Relaxed structures: Fm-3m Al(100) on Pnna GeAsSe(001)

13 cells of Al(100) on 2 of GeAsSe(001), with [05-1] along [100]; the film is strained by +0.5% and +0.4% in the plane and −0.4% along its normal. The learned potential PET-MAD placed the film on the substrate, for up to three pairs of terminations. DFT then relaxed up to 6 Å on each side of the interface, with the rest of the substrate held and the rest of the film rigid, and the same atoms of each slab alone.

The strained slab of Fm-3m Al(100) alone (Al78), relaxed in r2SCAN+rVV10:
78
Lattice="10.1823 0 0 0 10.1889 0 0 0 24" pbc="T T F"
Al 6.976 0.225 7.058
Al 0.71 1.009 7.058
Al 4.626 1.793 7.058
Al 8.542 2.577 7.058
Al 2.276 3.36 7.058
Al 6.192 4.144 7.058
Al 10.109 4.928 7.058
Al 3.843 5.712 7.058
Al 7.759 6.495 7.058
Al 1.493 7.279 7.058
Al 5.409 8.063 7.058
Al 9.326 8.847 7.058
Al 3.06 9.63 7.058
Al 8.934 0.617 9.057
Al 2.668 1.401 9.057
Al 6.584 2.185 9.057
Al 0.318 2.969 9.057
Al 4.234 3.752 9.057
Al 8.15 4.536 9.057
Al 1.884 5.32 9.057
Al 5.801 6.104 9.057
Al 9.717 6.887 9.057
Al 3.451 7.671 9.057
Al 7.367 8.455 9.057
Al 1.101 9.239 9.057
Al 5.017 10.022 9.057
Al 6.975 0.225 11.042
Al 0.709 1.009 11.042
Al 4.626 1.793 11.042
Al 8.542 2.577 11.042
Al 2.276 3.36 11.042
Al 6.192 4.144 11.042
Al 10.108 4.928 11.042
Al 3.842 5.712 11.042
Al 7.759 6.495 11.042
Al 1.493 7.279 11.042
Al 5.409 8.063 11.042
Al 9.325 8.847 11.042
Al 3.059 9.63 11.042
Al 8.933 0.617 13.007
Al 2.667 1.401 13.007
Al 6.583 2.185 13.007
Al 0.317 2.969 13.007
Al 4.234 3.752 13.007
Al 8.15 4.536 13.007
Al 1.884 5.32 13.007
Al 5.8 6.104 13.007
Al 9.716 6.887 13.007
Al 3.45 7.671 13.007
Al 7.367 8.455 13.007
Al 1.101 9.239 13.007
Al 5.017 10.022 13.007
Al 6.975 0.225 15.013
Al 0.709 1.009 15.013
Al 4.626 1.793 15.013
Al 8.542 2.577 15.013
Al 2.276 3.36 15.013
Al 6.192 4.144 15.013
Al 10.108 4.928 15.013
Al 3.842 5.712 15.013
Al 7.759 6.495 15.013
Al 1.493 7.279 15.013
Al 5.409 8.063 15.013
Al 9.325 8.847 15.013
Al 3.059 9.63 15.013
Al 8.935 0.616 17.036
Al 2.669 1.399 17.036
Al 6.585 2.183 17.036
Al 0.319 2.967 17.036
Al 4.235 3.751 17.036
Al 8.151 4.534 17.036
Al 1.885 5.318 17.036
Al 5.802 6.102 17.036
Al 9.718 6.886 17.036
Al 3.452 7.669 17.036
Al 7.368 8.453 17.036
Al 1.102 9.237 17.036
Al 5.018 10.021 17.036
